Relaxed surfaces of Mo3LaSr3O12 (P-1)

Miller indices refer to the conventional cell with roughly a = 5.7 Å, b = 9.8 Å, c = 9.5 Å, alpha = 110.3°, beta = 90.0°, gamma = 90.0°. A slab's termination, or an adsorbate's site, needn't be the most stable one. Unless it was free, the lattice is the bulk crystal's, which may come from another functional.

A (001) slab (8 La, 24 Mo, 96 O and 24 Sr atoms), relaxed in r2SCAN with the first 72 atoms held:
152
Lattice="9.7298 0 0 0.0101 11.2385 0 0 0 31.9764" pbc="T T F"
O 9.186 1.632 12.61
O 6.573 2.566 12.609
O 8.647 4.307 12.604
O 1.681 5.287 12.607
O 9.191 7.252 12.61
O 6.578 8.186 12.609
O 8.652 9.926 12.604
O 1.686 10.907 12.607
Sr 6.477 -0.001 12.749
O 3.802 1.497 12.65
La 1.635 2.821 12.738
O 4.239 4.361 12.656
Sr 6.482 5.619 12.749
O 3.807 7.116 12.65
La 1.64 8.44 12.738
O 4.244 9.98 12.656
Mo 8.095 2.831 13.894
Mo 3.269 5.599 13.893
Mo 8.1 8.45 13.894
Mo 3.274 11.218 13.893
O 2.147 1.213 14.721
O 9.722 3.138 14.74
O 2.152 6.833 14.721
O 9.727 8.758 14.74
O 4.813 0.274 14.815
O 7.577 1.312 14.772
O 2.697 4.057 14.773
O 7.079 4.05 14.806
O 4.818 5.893 14.815
O 7.582 6.931 14.772
O 2.702 9.676 14.773
O 7.085 9.67 14.806
Sr 4.885 2.817 15.207
Sr 9.707 5.616 15.211
Sr 4.89 8.437 15.207
Sr 9.712 11.235 15.211
Sr 6.459 0 16.824
Sr 1.641 2.813 16.765
Sr 6.464 5.619 16.824
Sr 1.646 8.432 16.765
O 3.807 1.532 17.207
O 9.171 1.608 17.204
O 6.494 2.523 17.246
O 1.665 5.318 17.203
O 3.812 7.151 17.207
O 9.176 7.227 17.204
O 6.499 8.143 17.246
O 1.67 10.937 17.203
O 8.61 4.341 17.256
O 4.298 4.368 17.273
O 4.303 9.988 17.273
O 8.615 9.961 17.256
Mo 3.211 0.028 18.11
Mo 8.119 2.788 18.105
Mo 3.216 5.647 18.11
Mo 8.124 8.407 18.105
O 2.23 1.292 19.323
O 7.533 1.301 19.35
La 4.848 2.825 19.263
Sr 9.731 5.615 19.259
O 2.235 6.911 19.323
O 7.538 6.92 19.35
La 4.853 8.444 19.263
Sr 9.737 11.235 19.259
O 4.809 0.325 19.364
O 9.618 3.072 19.427
O 7.022 3.963 19.421
O 2.708 4.149 19.396
O 4.814 5.945 19.364
O 9.623 8.691 19.427
O 7.027 9.582 19.421
O 2.713 9.768 19.396
Sr 9.726 -0.001 8.238
O 7.003 1.535 8.225
O 2.706 1.644 8.203
Sr 4.875 2.821 8.229
O 4.954 5.274 8.205
Sr 9.731 5.618 8.238
O 7.008 7.154 8.225
O 2.711 7.264 8.203
Sr 4.88 8.441 8.229
O 4.959 10.893 8.205
O 0.036 2.47 8.286
O 2.083 4.34 8.285
O 7.593 4.42 8.317
O 0.041 8.089 8.286
O 2.088 9.959 8.285
O 7.598 10.039 8.317
Mo 6.472 0.03 9.087
Mo 1.639 2.784 9.09
Mo 6.477 5.649 9.087
Mo 1.644 8.403 9.09
O 5.46 1.264 10.35
La 8.104 2.822 10.318
Sr 3.256 5.613 10.289
O 5.465 6.884 10.35
La 8.109 8.441 10.318
Sr 3.261 11.232 10.289
O 8.076 0.365 10.39
O 1.086 1.288 10.388
O 3.171 3.081 10.423
O 0.517 3.975 10.431
O 5.972 4.101 10.392
O 8.081 5.984 10.39
O 1.091 6.907 10.388
O 3.176 8.7 10.423
O 0.522 9.594 10.431
O 5.977 9.72 10.392
Mo 0.004 0.009 11.548
Mo 4.866 2.804 11.546
Mo 0.009 5.628 11.548
Mo 4.871 8.424 11.546
Mo 6.475 0.008 20.454
Mo 1.612 2.815 20.455
Mo 6.48 5.627 20.454
Mo 1.617 8.434 20.455
O 0.533 1.528 21.636
O 5.964 1.637 21.58
O 3.303 2.552 21.593
O 5.37 4.339 21.587
O 8.135 5.255 21.599
O 0.538 7.147 21.636
O 5.969 7.257 21.58
O 3.308 8.171 21.593
O 5.375 9.959 21.587
O 8.14 10.874 21.599
Sr 3.216 0.008 21.713
La 8.114 2.818 21.687
O 1.013 4.374 21.652
Sr 3.221 5.628 21.713
La 8.119 8.437 21.688
O 1.018 9.993 21.652
Mo 4.842 2.84 22.903
Mo 0.011 5.598 22.927
Mo 4.847 8.46 22.903
Mo 0.016 11.217 22.927
O 8.595 1.187 23.675
O 4.379 1.302 23.725
O 6.45 3.176 23.692
O 8.6 6.806 23.675
O 4.384 6.921 23.725
O 6.455 8.796 23.692
Sr 6.451 0.008 23.76
O 1.521 0.341 23.825
Sr 1.633 2.808 23.777
O 3.799 3.999 23.805
O 9.221 4.076 23.775
Sr 6.456 5.627 23.76
O 1.526 5.96 23.825
Sr 1.638 8.428 23.777
O 3.804 9.618 23.805
O 9.226 9.696 23.775
